Relaxed structures from a DFT study of HfCp2Me2 adsorbed on bare θ-TaN(0001), ending in Ta

They can include metastable forms and reference structures, such as a clean host or a free molecule. Learned potentials proposed many of the starting structures, and made any amorphous part.

A slab (C12H16HfN36Ta48), relaxed in r2SCAN+rVV10 with the first 36 atoms held:
113
Lattice="10.1499 0 0 -5.0749 8.79 0 0 0 30" pbc="T T F"
Ta 0 0 5
Ta 5.075 0 5
Ta 2.537 1.465 5
Ta 7.612 1.465 5
Ta 0 2.93 5
Ta 5.075 2.93 5
Ta -2.537 4.395 5
Ta 2.537 4.395 5
Ta 0 5.86 5
Ta 5.075 5.86 5
Ta -2.537 7.325 5
Ta 2.537 7.325 5
N 3.383 0 6.44
N 8.458 0 6.44
N 0.846 1.465 6.44
N 5.921 1.465 6.44
N -1.692 2.93 6.44
N 3.383 2.93 6.44
N 0.846 4.395 6.44
N 5.921 4.395 6.44
N -1.692 5.86 6.44
N 3.383 5.86 6.44
N -4.229 7.325 6.44
N 0.846 7.325 6.44
Ta 0 0 7.88
Ta 5.075 0 7.88
Ta 2.537 1.465 7.88
Ta 7.612 1.465 7.88
Ta 0 2.93 7.88
Ta 5.075 2.93 7.88
Ta -2.537 4.395 7.88
Ta 2.537 4.395 7.88
Ta 0 5.86 7.88
Ta 5.075 5.86 7.88
Ta -2.537 7.325 7.88
Ta 2.537 7.325 7.88
N 8.456 0 9.325
N 0.844 1.466 9.322
N 5.922 1.463 9.323
N -1.692 2.93 9.326
N 3.383 2.93 9.324
N 0.844 4.394 9.325
N 5.923 4.394 9.322
N -1.691 5.857 9.325
N 3.382 5.859 9.323
N -4.228 7.326 9.322
N 0.845 7.323 9.322
N -1.693 8.789 9.322
Ta -0.002 0.002 10.765
Ta 2.535 1.467 10.765
Ta 7.612 1.465 10.771
Ta -0.003 2.932 10.773
Ta 5.079 2.927 10.764
Ta -2.537 4.394 10.773
Ta 2.536 4.395 10.769
Ta -0.001 5.859 10.767
Ta 5.081 5.861 10.763
Ta -2.537 7.323 10.77
Ta 2.537 7.32 10.767
Ta -0.005 8.785 10.765
N 3.375 0.003 12.184
N 0.848 1.458 12.183
N 5.917 1.454 12.179
N 3.388 2.934 12.176
N 8.451 2.934 12.204
N 0.85 4.395 12.196
N 5.918 4.392 12.186
N -1.698 5.857 12.198
N 3.394 5.854 12.182
N -4.229 7.33 12.18
N 0.852 7.333 12.183
N 3.378 8.785 12.18
Ta 5.097 0.041 13.639
Ta 2.532 1.45 13.64
Ta 7.602 1.43 13.649
Ta 0.01 2.927 13.647
Ta 5.036 2.926 13.638
Ta 5.043 5.85 13.626
Ta -5.067 8.776 13.639
Ta 2.578 4.38 13.651
Ta 7.579 4.403 13.705
Ta 0.032 5.895 13.679
Ta -2.551 7.34 13.65
Ta 2.561 7.357 13.654
C -1.661 5.865 15.376
C 0.134 4.276 15.54
C -1.223 3.489 15.559
H 6.812 4.3 15.734
C -0.196 5.717 15.79
H -2.147 6.801 15.782
C -2.26 4.528 15.909
H -1.282 2.579 16.16
H 0.955 3.901 16.154
H 0.266 6.288 16.585
H 5.182 5.729 17.38
H -0.61 8.007 17.478
H -2.307 8.324 17.765
H 6.031 3.232 17.884
Hf -1.87 5.466 17.922
C -1.477 7.673 18.062
C 5.8 5.424 18.216
C 6.25 4.107 18.48
H 0.811 4.973 18.567
H -0.075 3.454 18.663
C -0.125 4.522 18.919
H -1.265 7.909 19.113
C 6.308 6.269 19.228
H -3.999 7.333 19.303
C 7.051 4.143 19.642
H -0.124 4.58 20.01
H 7.56 3.304 20.09
C -3.057 5.482 20.1
H -2.507 5.842 20.957

A slab (C12H16HfN36Ta48), relaxed in r2SCAN+rVV10 with the first 36 atoms held:
113
Lattice="10.1499 0 0 -5.0749 8.79 0 0 0 30" pbc="T T F"
Ta 0 0 5
Ta 5.075 0 5
Ta 2.537 1.465 5
Ta 7.612 1.465 5
Ta 0 2.93 5
Ta 5.075 2.93 5
Ta -2.537 4.395 5
Ta 2.537 4.395 5
Ta 0 5.86 5
Ta 5.075 5.86 5
Ta -2.537 7.325 5
Ta 2.537 7.325 5
N 3.383 0 6.44
N 8.458 0 6.44
N 0.846 1.465 6.44
N 5.921 1.465 6.44
N -1.692 2.93 6.44
N 3.383 2.93 6.44
N 0.846 4.395 6.44
N 5.921 4.395 6.44
N -1.692 5.86 6.44
N 3.383 5.86 6.44
N -4.229 7.325 6.44
N 0.846 7.325 6.44
Ta 0 0 7.88
Ta 5.075 0 7.88
Ta 2.537 1.465 7.88
Ta 7.612 1.465 7.88
Ta 0 2.93 7.88
Ta 5.075 2.93 7.88
Ta -2.537 4.395 7.88
Ta 2.537 4.395 7.88
Ta 0 5.86 7.88
Ta 5.075 5.86 7.88
Ta -2.537 7.325 7.88
Ta 2.537 7.325 7.88
N 8.459 0 9.323
N 0.844 1.464 9.324
N 5.919 1.464 9.322
N -1.693 2.931 9.322
N 3.383 2.928 9.322
N 0.845 4.396 9.323
N 5.921 4.396 9.325
N -1.693 5.859 9.325
N 3.384 5.86 9.322
N 0.845 7.323 9.325
N 5.92 7.323 9.325
N -1.693 8.787 9.322
Ta 2.536 1.461 10.765
Ta 7.607 1.47 10.764
Ta 0 2.935 10.767
Ta 5.075 2.93 10.769
Ta -2.538 4.395 10.768
Ta 2.544 4.393 10.764
Ta -0.002 5.86 10.77
Ta 5.075 5.86 10.769
Ta -2.54 7.321 10.773
Ta 2.542 7.327 10.767
Ta -5.075 8.788 10.77
Ta -0.003 8.787 10.765
N 3.385 0.004 12.186
N 8.454 0.011 12.18
N 0.838 1.466 12.178
N 5.912 1.461 12.182
N -1.688 2.925 12.187
N 3.384 2.921 12.183
N 0.858 4.397 12.18
N 5.92 4.394 12.195
N -1.689 5.856 12.198
N 3.377 5.861 12.188
N 0.851 7.319 12.179
N 5.916 7.325 12.198
Ta 5.076 0.012 13.64
Ta 7.634 1.434 13.633
Ta 2.548 1.472 13.64
Ta 5.062 2.908 13.649
Ta 2.5 4.398 13.633
Ta -2.535 7.329 13.647
Ta -0.015 0.039 13.651
Ta 0.024 2.894 13.65
Ta 7.626 4.364 13.689
Ta 0.041 5.866 13.651
Ta 5.042 5.857 13.69
Ta 2.494 7.328 13.651
C 5.929 4.415 15.417
C -2.394 5.977 15.567
C -3.769 6.775 15.568
H 5.395 3.499 15.771
C 7.407 4.534 15.819
C 5.3 5.756 15.821
H -1.55 6.359 16.14
H -3.855 7.697 16.141
H -2.167 3.849 16.432
H 4.422 5.915 16.437
H 6.093 2.103 17.505
H 3.794 3.491 17.579
Hf 6.419 5.243 17.879
C 5.821 2.839 18.25
C 4.606 3.572 18.29
H -1.293 6.58 18.31
H -3.804 8.022 18.315
H -0.923 4.857 18.374
H 4.672 7.473 18.371
C -1.668 5.609 18.66
C 5.696 7.209 18.663
C 6.604 3.233 19.358
C 4.642 4.412 19.426
H 7.593 2.873 19.597
H 3.873 5.106 19.727
H -1.667 5.651 19.755
H 5.727 7.231 19.758
C 5.877 4.206 20.081
H 6.223 4.731 20.958

A slab (C12H16HfN36Ta48), relaxed in r2SCAN+rVV10 with the first 36 atoms held:
113
Lattice="10.1499 0 0 -5.0749 8.79 0 0 0 30" pbc="T T F"
Ta 0 0 5
Ta 5.075 0 5
Ta 2.537 1.465 5
Ta 7.612 1.465 5
Ta 0 2.93 5
Ta 5.075 2.93 5
Ta -2.537 4.395 5
Ta 2.537 4.395 5
Ta 0 5.86 5
Ta 5.075 5.86 5
Ta -2.537 7.325 5
Ta 2.537 7.325 5
N 3.383 0 6.44
N 8.458 0 6.44
N 0.846 1.465 6.44
N 5.921 1.465 6.44
N -1.692 2.93 6.44
N 3.383 2.93 6.44
N 0.846 4.395 6.44
N 5.921 4.395 6.44
N -1.692 5.86 6.44
N 3.383 5.86 6.44
N -4.229 7.325 6.44
N 0.846 7.325 6.44
Ta 0 0 7.88
Ta 5.075 0 7.88
Ta 2.537 1.465 7.88
Ta 7.612 1.465 7.88
Ta 0 2.93 7.88
Ta 5.075 2.93 7.88
Ta -2.537 4.395 7.88
Ta 2.537 4.395 7.88
Ta 0 5.86 7.88
Ta 5.075 5.86 7.88
Ta -2.537 7.325 7.88
Ta 2.537 7.325 7.88
N 8.456 0.002 9.322
N 0.845 1.465 9.324
N 5.92 1.465 9.325
N 3.384 2.929 9.322
N 8.457 2.929 9.325
N 0.845 4.393 9.323
N 5.921 4.393 9.325
N -1.692 5.857 9.322
N 3.383 5.861 9.323
N 0.844 7.325 9.324
N 5.918 7.324 9.323
N -1.692 8.788 9.323
Ta 5.074 0 10.77
Ta 10.147 0.002 10.766
Ta 2.541 1.462 10.766
Ta 7.61 1.468 10.774
Ta -0.002 2.93 10.77
Ta 5.075 2.929 10.768
Ta 2.544 4.396 10.765
Ta 7.611 4.394 10.768
Ta -0.001 5.854 10.766
Ta 5.075 5.859 10.77
Ta -2.543 7.319 10.764
Ta 2.535 7.328 10.766
N 0.851 1.467 12.178
N 5.915 1.464 12.198
N -1.69 2.933 12.198
N 3.377 2.927 12.186
N 0.857 4.39 12.181
N 5.92 4.395 12.194
N -1.688 5.862 12.185
N 3.383 5.867 12.184
N 0.838 7.321 12.178
N 5.911 7.327 12.184
N -1.696 8.777 12.179
N 3.384 8.786 12.188
Ta 2.497 1.457 13.647
Ta 2.5 4.385 13.634
Ta 0.023 5.891 13.646
Ta 2.544 7.32 13.641
Ta -2.517 7.352 13.632
Ta -0.013 8.749 13.648
Ta 5.071 8.776 13.642
Ta 7.614 1.465 13.652
Ta 0.043 2.919 13.651
Ta 5.042 2.936 13.69
Ta -2.526 4.426 13.689
Ta 5.059 5.881 13.652
C 5.926 4.382 15.418
C 6.375 2.022 15.57
C 7.748 2.821 15.574
C 5.294 3.042 15.82
C 7.401 4.264 15.822
H 5.394 5.301 15.768
H 6.288 1.101 16.144
H 8.593 2.438 16.146
H 4.41 2.882 16.427
H -2.176 4.948 16.439
H 3.774 5.31 17.516
H 6.076 6.694 17.558
Hf 6.393 3.554 17.881
H 6.402 0.782 18.315
H -1.291 2.277 18.317
C 4.557 5.214 18.256
C 5.774 5.944 18.278
H 4.707 1.27 18.353
H -0.961 4.007 18.415
C 5.718 1.569 18.657
C -1.692 3.233 18.678
C 4.549 4.349 19.374
C 6.512 5.529 19.41
H 3.769 3.647 19.628
H -2.66 5.884 19.696
H 5.737 1.544 19.751
H -1.704 3.171 19.772
C 5.757 4.541 20.082
H 6.066 3.998 20.962

A slab (C12H16HfN36Ta48), relaxed in r2SCAN+rVV10 with the first 36 atoms held:
113
Lattice="10.1499 0 0 -5.0749 8.79 0 0 0 30" pbc="T T F"
Ta 0 0 5
Ta 5.075 0 5
Ta 2.537 1.465 5
Ta 7.612 1.465 5
Ta 0 2.93 5
Ta 5.075 2.93 5
Ta -2.537 4.395 5
Ta 2.537 4.395 5
Ta 0 5.86 5
Ta 5.075 5.86 5
Ta -2.537 7.325 5
Ta 2.537 7.325 5
N 3.383 0 6.44
N 8.458 0 6.44
N 0.846 1.465 6.44
N 5.921 1.465 6.44
N -1.692 2.93 6.44
N 3.383 2.93 6.44
N 0.846 4.395 6.44
N 5.921 4.395 6.44
N -1.692 5.86 6.44
N 3.383 5.86 6.44
N -4.229 7.325 6.44
N 0.846 7.325 6.44
Ta 0 0 7.88
Ta 5.075 0 7.88
Ta 2.537 1.465 7.88
Ta 7.612 1.465 7.88
Ta 0 2.93 7.88
Ta 5.075 2.93 7.88
Ta -2.537 4.395 7.88
Ta 2.537 4.395 7.88
Ta 0 5.86 7.88
Ta 5.075 5.86 7.88
Ta -2.537 7.325 7.88
Ta 2.537 7.325 7.88
N 8.457 0 9.32
N 0.847 1.465 9.322
N 5.921 1.464 9.321
N -1.693 2.931 9.322
N 3.383 2.927 9.322
N 0.843 4.392 9.32
N 5.92 4.398 9.325
N -1.696 5.861 9.326
N 3.387 5.86 9.321
N -4.226 7.322 9.328
N 0.845 7.324 9.317
N -1.695 8.786 9.327
Ta 2.536 1.463 10.772
Ta 7.61 1.468 10.764
Ta -0.001 2.929 10.766
Ta 5.075 2.935 10.765
Ta -2.539 4.397 10.773
Ta 2.54 4.394 10.761
Ta -0.005 5.857 10.761
Ta 5.078 5.863 10.782
Ta -2.54 7.323 10.79
Ta 2.538 7.323 10.758
Ta -5.073 8.786 10.762
Ta 0 8.785 10.762
N 3.384 0.002 12.208
N 8.431 0.003 12.172
N 0.86 1.481 12.18
N 5.915 1.467 12.177
N 3.387 2.929 12.181
N 8.453 2.936 12.19
N 0.843 4.392 12.173
N 5.916 4.399 12.203
N -1.692 5.857 12.199
N 3.386 5.861 12.187
N -4.221 7.313 12.213
N 0.848 7.314 12.165
Ta 5.085 0.002 13.618
Ta 10.122 0.037 13.577
Ta 7.638 1.496 13.648
Ta 5.05 2.878 13.628
Ta 2.515 4.409 13.617
Ta 0.038 5.862 13.621
Ta 2.516 7.307 13.628
Ta 2.563 1.449 13.666
Ta 0.014 2.945 13.652
Ta 7.59 4.411 13.668
Ta 5.056 5.831 13.728
Ta -2.513 7.315 13.775
C 4.331 1.448 15.332
C 3.47 8.711 15.31
C -3.297 5.742 15.418
H 2.755 7.818 15.553
H 7.923 0.82 15.656
H 3.276 1.401 15.737
H 7.318 4.72 15.695
H 4.813 0.538 15.778
H 4.816 2.319 15.837
H 4.664 5.209 15.874
C 5.49 5.932 16.034
C -2.542 6.873 16.121
H -1.45 6.872 16.084
Hf 0.896 0.027 16.233
H 3.955 8.537 16.35
H -0.501 2.96 16.37
H 2.162 2.987 16.552
C 0.102 2.31 16.998
C 1.513 2.334 17.116
C 5.626 6.598 17.288
C -3.201 7.089 17.396
C -0.391 1.371 17.944
H 8.719 1.15 18.135
C 1.891 1.411 18.113
H 4.885 6.573 18.076
H -2.708 7.412 18.301
H 2.903 1.191 18.424
C 0.711 0.82 18.631
H 0.662 0.072 19.408

A slab (C12H16HfN36Ta48), relaxed in rev-vdW-DF2 with the first 36 atoms held:
113
Lattice="10.1844 0 0 -5.0922 8.8199 0 0 0 30.102" pbc="T T F"
Ta 0 0 5.017
Ta 5.092 0 5.017
Ta 2.546 1.47 5.017
Ta 7.638 1.47 5.017
Ta 0 2.94 5.017
Ta 5.092 2.94 5.017
Ta -2.546 4.41 5.017
Ta 2.546 4.41 5.017
Ta 0 5.88 5.017
Ta 5.092 5.88 5.017
Ta -2.546 7.35 5.017
Ta 2.546 7.35 5.017
N 3.394 0 6.462
N 8.487 0 6.462
N 0.849 1.47 6.462
N 5.941 1.47 6.462
N -1.698 2.94 6.462
N 3.395 2.94 6.462
N 0.849 4.41 6.462
N 5.941 4.41 6.462
N -1.698 5.88 6.462
N 3.394 5.88 6.462
N -4.243 7.35 6.462
N 0.849 7.35 6.462
Ta 0 0 7.907
Ta 5.092 0 7.907
Ta 2.546 1.47 7.907
Ta 7.638 1.47 7.907
Ta 0 2.94 7.907
Ta 5.092 2.94 7.907
Ta -2.546 4.41 7.907
Ta 2.546 4.41 7.907
Ta 0 5.88 7.907
Ta 5.092 5.88 7.907
Ta -2.546 7.35 7.907
Ta 2.546 7.35 7.907
N 3.393 0 9.355
N 8.485 0 9.357
N 0.847 1.472 9.354
N 5.942 1.469 9.355
N -1.698 2.94 9.357
N 3.394 2.94 9.356
N 0.847 4.41 9.356
N 5.943 4.409 9.354
N -1.697 5.878 9.357
N 3.394 5.879 9.355
N 0.848 7.349 9.355
N -4.243 7.351 9.354
Ta -0.002 0.003 10.802
Ta 2.544 1.472 10.803
Ta 7.639 1.471 10.807
Ta -0.003 2.943 10.81
Ta 5.096 2.938 10.801
Ta -2.546 4.41 10.807
Ta 2.545 4.411 10.805
Ta -0.001 5.88 10.802
Ta 5.098 5.881 10.8
Ta -2.545 7.348 10.805
Ta 2.545 7.346 10.804
Ta -0.005 8.816 10.802
N 3.386 0.002 12.226
N 0.85 1.465 12.226
N 5.937 1.46 12.219
N 3.398 2.944 12.216
N 8.479 2.947 12.243
N 0.852 4.413 12.236
N 5.94 4.408 12.227
N -1.701 5.875 12.239
N 3.404 5.875 12.222
N -4.242 7.355 12.222
N 0.853 7.357 12.225
N 3.39 8.816 12.221
Ta 5.115 0.037 13.682
Ta 7.628 1.44 13.689
Ta 2.539 1.457 13.685
Ta 0.006 2.943 13.692
Ta 5.058 2.937 13.681
Ta 2.584 4.397 13.691
Ta 7.61 4.416 13.744
Ta 0.031 5.911 13.724
Ta 5.061 5.87 13.669
Ta -2.559 7.364 13.69
Ta 2.564 7.381 13.696
Ta -5.086 8.808 13.683
C -1.678 5.894 15.427
C -1.233 3.513 15.625
C 0.119 4.295 15.61
H 6.826 4.322 15.805
C -0.211 5.739 15.85
H -2.167 6.839 15.836
C -2.275 4.555 15.96
H -1.297 2.597 16.228
H 0.947 3.917 16.226
H 0.279 6.344 16.612
H 5.209 5.792 17.373
H -0.572 8.081 17.472
H -2.274 8.436 17.77
H 6.057 3.307 18.004
Hf -1.869 5.548 17.963
C -1.449 7.766 18.067
C 5.824 5.524 18.233
C 6.274 4.215 18.563
H 0.813 5.016 18.636
H -0.116 3.51 18.782
C -0.14 4.594 19.003
H -1.222 8.001 19.124
C 6.326 6.418 19.212
H -4.021 7.492 19.238
C 7.064 4.306 19.736
H -0.141 4.691 20.1
C -3.082 5.669 20.133
H 7.567 3.481 20.234
H -2.537 6.071 20.985

A slab (C12H16HfN36Ta48), relaxed in vdW-DF2 with the first 36 atoms held:
113
Lattice="10.427 0 0 -5.2135 9.03 0 0 0 30.819" pbc="T T F"
Ta 0 0 5.137
Ta 5.214 0 5.137
Ta 2.606 1.505 5.137
Ta 7.82 1.505 5.137
Ta 0 3.01 5.137
Ta 5.214 3.01 5.137
Ta -2.606 4.515 5.137
Ta 2.606 4.515 5.137
Ta 0 6.02 5.137
Ta 5.213 6.02 5.137
Ta -2.606 7.525 5.137
Ta 2.606 7.525 5.137
N 3.475 0 6.616
N 8.689 0 6.616
N 0.869 1.505 6.616
N 6.083 1.505 6.616
N -1.738 3.01 6.616
N 3.475 3.01 6.616
N 0.869 4.515 6.616
N 6.083 4.515 6.616
N -1.738 6.02 6.616
N 3.475 6.02 6.616
N -4.345 7.525 6.616
N 0.869 7.525 6.616
Ta 0 0 8.095
Ta 5.214 0 8.095
Ta 2.606 1.505 8.095
Ta 7.82 1.505 8.095
Ta 0 3.01 8.095
Ta 5.214 3.01 8.095
Ta -2.606 4.515 8.095
Ta 2.606 4.515 8.095
Ta 0 6.02 8.095
Ta 5.213 6.02 8.095
Ta -2.606 7.525 8.095
Ta 2.606 7.525 8.095
N 3.474 -0.001 9.577
N 8.688 0 9.578
N 0.866 1.507 9.578
N 6.083 1.503 9.576
N -1.738 3.011 9.58
N 3.475 3.01 9.578
N 0.867 4.514 9.579
N 6.085 4.514 9.576
N -1.737 6.018 9.58
N 3.475 6.019 9.576
N -4.344 7.527 9.577
N 0.868 7.523 9.577
Ta -0.002 0.005 11.061
Ta 2.603 1.508 11.061
Ta 7.82 1.506 11.063
Ta -0.004 3.014 11.074
Ta 5.219 3.007 11.057
Ta -2.604 4.515 11.069
Ta 2.606 4.515 11.061
Ta -0.002 6.018 11.063
Ta 5.223 6.022 11.056
Ta -2.606 7.524 11.066
Ta 2.606 7.518 11.06
Ta -0.008 9.023 11.06
N 3.46 0.002 12.513
N 0.866 1.506 12.517
N 6.075 1.49 12.497
N 3.481 3.016 12.496
N 8.68 3.02 12.532
N 0.871 4.515 12.523
N 6.088 4.512 12.515
N -1.745 6.017 12.527
N 3.492 6.013 12.5
N -4.339 7.535 12.507
N 0.872 7.525 12.51
N 3.468 9.023 12.499
Ta 5.237 0.043 14.013
Ta 7.795 1.45 14.009
Ta 2.592 1.496 14.015
Ta 0.007 3.023 14.048
Ta 5.175 3.002 14.007
Ta 2.663 4.501 14.012
Ta 5.182 6.008 13.993
Ta -2.632 7.545 14.032
Ta 2.636 7.559 14.024
Ta -5.204 9.021 14.017
Ta 7.788 4.522 14.085
Ta 0.038 6.061 14.069
C -1.734 6.007 15.89
C 0.085 4.441 16.043
C -1.23 3.65 16.071
H 7.044 4.406 16.06
C -0.247 5.91 16.207
H -2.218 6.926 16.278
C -2.336 4.663 16.399
H -1.26 2.711 16.621
H 0.922 4.089 16.64
H 0.157 6.449 17.057
H 6.36 2.017 17.552
H 4.8 4.194 17.684
C 6.256 2.664 18.412
C 5.421 3.815 18.485
H -3.643 7.332 18.639
Hf -2.58 4.695 18.676
H -1.893 7.383 18.892
H 0.154 4.876 19.171
C -2.817 6.864 19.19
H -0.234 3.161 19.357
C -0.589 4.175 19.576
C 6.914 2.517 19.667
C 5.56 4.382 19.783
H 7.613 1.739 19.931
H 5.053 5.26 20.15
H -2.976 7.07 20.254
C 6.486 3.58 20.513
H -0.583 4.292 20.667
H 6.808 3.748 21.53

A slab (C12H16HfN36Ta48), relaxed in rev-vdW-DF2 with the first 36 atoms held:
113
Lattice="10.1844 0 0 -5.0922 8.8199 0 0 0 30.102" pbc="T T F"
Ta 0 0 5.017
Ta 5.092 0 5.017
Ta 2.546 1.47 5.017
Ta 7.638 1.47 5.017
Ta 0 2.94 5.017
Ta 5.092 2.94 5.017
Ta -2.546 4.41 5.017
Ta 2.546 4.41 5.017
Ta 0 5.88 5.017
Ta 5.092 5.88 5.017
Ta -2.546 7.35 5.017
Ta 2.546 7.35 5.017
N 3.394 0 6.462
N 8.487 0 6.462
N 0.849 1.47 6.462
N 5.941 1.47 6.462
N -1.698 2.94 6.462
N 3.395 2.94 6.462
N 0.849 4.41 6.462
N 5.941 4.41 6.462
N -1.698 5.88 6.462
N 3.394 5.88 6.462
N -4.243 7.35 6.462
N 0.849 7.35 6.462
Ta 0 0 7.907
Ta 5.092 0 7.907
Ta 2.546 1.47 7.907
Ta 7.638 1.47 7.907
Ta 0 2.94 7.907
Ta 5.092 2.94 7.907
Ta -2.546 4.41 7.907
Ta 2.546 4.41 7.907
Ta 0 5.88 7.907
Ta 5.092 5.88 7.907
Ta -2.546 7.35 7.907
Ta 2.546 7.35 7.907
N 0.847 7.349 9.348
N 8.485 0 9.35
N 0.85 1.472 9.354
N 5.943 1.471 9.352
N -1.697 2.942 9.355
N 3.396 2.939 9.352
N 0.845 4.406 9.353
N 5.94 4.413 9.357
N -1.701 5.881 9.356
N 3.398 5.88 9.351
N -4.241 7.346 9.356
N -1.699 8.816 9.355
Ta 2.546 1.469 10.805
Ta 7.636 1.475 10.801
Ta 0 2.94 10.813
Ta 5.094 2.947 10.803
Ta -2.547 4.412 10.811
Ta 2.548 4.408 10.798
Ta -0.006 5.876 10.799
Ta 5.094 5.882 10.815
Ta -2.547 7.347 10.818
Ta 2.546 7.347 10.793
Ta -5.091 8.816 10.795
Ta 0.001 8.815 10.799
N 0.866 1.487 12.23
N 5.94 1.473 12.217
N -1.696 2.947 12.242
N 3.401 2.941 12.216
N 0.846 4.407 12.223
N 5.936 4.418 12.246
N -1.7 5.88 12.238
N 3.394 5.881 12.226
N -4.232 7.334 12.244
N 0.848 7.34 12.207
N -1.698 8.816 12.237
N 3.36 8.819 12.205
Ta 10.139 0.031 13.598
Ta 2.591 1.456 13.695
Ta 7.661 1.496 13.693
Ta 0.023 2.95 13.74
Ta 5.073 2.882 13.681
Ta 2.532 4.426 13.66
Ta 7.622 4.434 13.714
Ta 0.024 5.883 13.665
Ta 2.519 7.323 13.677
Ta 0.003 8.817 13.662
Ta 5.074 5.862 13.774
Ta -2.57 7.362 13.793
C 3.448 8.761 15.334
C 4.361 1.449 15.373
C 6.836 5.792 15.496
H 2.784 7.838 15.63
H 7.881 0.828 15.677
H 3.261 1.412 15.748
H 7.395 4.792 15.724
H 4.819 0.526 15.836
H 4.836 2.315 15.911
H -0.292 3.519 16.129
C 5.463 5.82 16.113
Hf 0.882 0.467 16.159
H 4.899 4.891 16.247
C -2.645 6.975 16.15
H -1.552 6.971 16.237
H 4.025 8.632 16.342
H 2.344 3.272 16.654
C 0.17 2.77 16.795
C 1.558 2.681 17.119
C 5.477 6.764 17.201
C -3.44 7.367 17.299
H 8.571 1.769 17.708
C -0.533 1.902 17.682
H 4.706 6.804 17.973
C 1.705 1.741 18.17
H -3.037 7.828 18.202
C 0.408 1.263 18.521
H 2.645 1.443 18.633
H 0.182 0.528 19.291

A slab (C12H16HfN36Ta48), relaxed in vdW-DF2 with the first 36 atoms held:
113
Lattice="10.427 0 0 -5.2135 9.03 0 0 0 30.819" pbc="T T F"
Ta 0 0 5.137
Ta 5.214 0 5.137
Ta 2.606 1.505 5.137
Ta 7.82 1.505 5.137
Ta 0 3.01 5.137
Ta 5.214 3.01 5.137
Ta -2.606 4.515 5.137
Ta 2.606 4.515 5.137
Ta 0 6.02 5.137
Ta 5.213 6.02 5.137
Ta -2.606 7.525 5.137
Ta 2.606 7.525 5.137
N 3.475 0 6.616
N 8.689 0 6.616
N 0.869 1.505 6.616
N 6.083 1.505 6.616
N -1.738 3.01 6.616
N 3.475 3.01 6.616
N 0.869 4.515 6.616
N 6.083 4.515 6.616
N -1.738 6.02 6.616
N 3.475 6.02 6.616
N -4.345 7.525 6.616
N 0.869 7.525 6.616
Ta 0 0 8.095
Ta 5.214 0 8.095
Ta 2.606 1.505 8.095
Ta 7.82 1.505 8.095
Ta 0 3.01 8.095
Ta 5.214 3.01 8.095
Ta -2.606 4.515 8.095
Ta 2.606 4.515 8.095
Ta 0 6.02 8.095
Ta 5.213 6.02 8.095
Ta -2.606 7.525 8.095
Ta 2.606 7.525 8.095
N 0.869 1.503 9.581
N 6.084 1.505 9.572
N -1.736 3.011 9.577
N 3.476 3.009 9.573
N 0.865 4.51 9.575
N 6.081 4.519 9.578
N -1.743 6.02 9.578
N 3.478 6.021 9.572
N -4.345 7.524 9.583
N 0.868 7.524 9.569
N -1.741 9.026 9.577
N 3.478 9.029 9.576
Ta 2.607 1.499 11.063
Ta 7.819 1.508 11.056
Ta 0.001 3.007 11.074
Ta 5.216 3.018 11.055
Ta -2.61 4.519 11.066
Ta 2.608 4.513 11.053
Ta -0.007 6.015 11.054
Ta 5.214 6.025 11.074
Ta -2.611 7.521 11.08
Ta 2.608 7.526 11.051
Ta -5.211 9.025 11.073
Ta 0.001 9.024 11.052
N 0.881 1.507 12.543
N 6.08 1.507 12.491
N -1.74 3.017 12.518
N 3.489 3.014 12.486
N 0.87 4.516 12.5
N 6.075 4.526 12.527
N -1.745 6.013 12.524
N 3.471 6.018 12.511
N -4.338 7.518 12.545
N 0.863 7.518 12.488
N -1.735 9.017 12.513
N 3.449 9.029 12.511
Ta 10.39 0.036 14.021
Ta 2.668 1.527 14.019
Ta 7.84 1.54 13.995
Ta 5.201 2.948 14.002
Ta 2.586 4.54 13.99
Ta 7.821 4.51 14.042
Ta 0.013 6.017 13.986
Ta 2.553 7.483 13.999
Ta -0.011 9.019 13.987
Ta 0.014 3.023 14.071
Ta 5.179 5.988 14.085
Ta -2.635 7.553 14.134
C 3.268 8.962 15.689
C 4.565 1.516 15.794
C 7.014 5.906 15.94
H -2.837 4.928 16.088
H 2.763 8.064 16.134
H 4.336 8.891 16.114
H 8.055 0.8 16.228
H 3.464 1.528 16.154
H 4.98 0.595 16.253
H 5.033 2.371 16.323
Hf 1.232 0.864 16.542
C -2.704 7.089 16.538
H 5 5.067 16.614
C 5.655 5.927 16.57
H -1.643 7.024 16.742
H -0.348 3.697 16.831
H 2.27 3.775 17.437
C 0.174 3.007 17.481
C 5.622 6.942 17.55
C -3.585 7.663 17.563
C 1.558 3.063 17.823
H 8.965 1.672 18.219
C -0.419 1.952 18.24
H 4.794 7.107 18.229
H -3.197 8.125 18.465
C 1.816 2.037 18.782
C 0.587 1.365 19.049
H 2.77 1.828 19.244
H 0.449 0.542 19.734
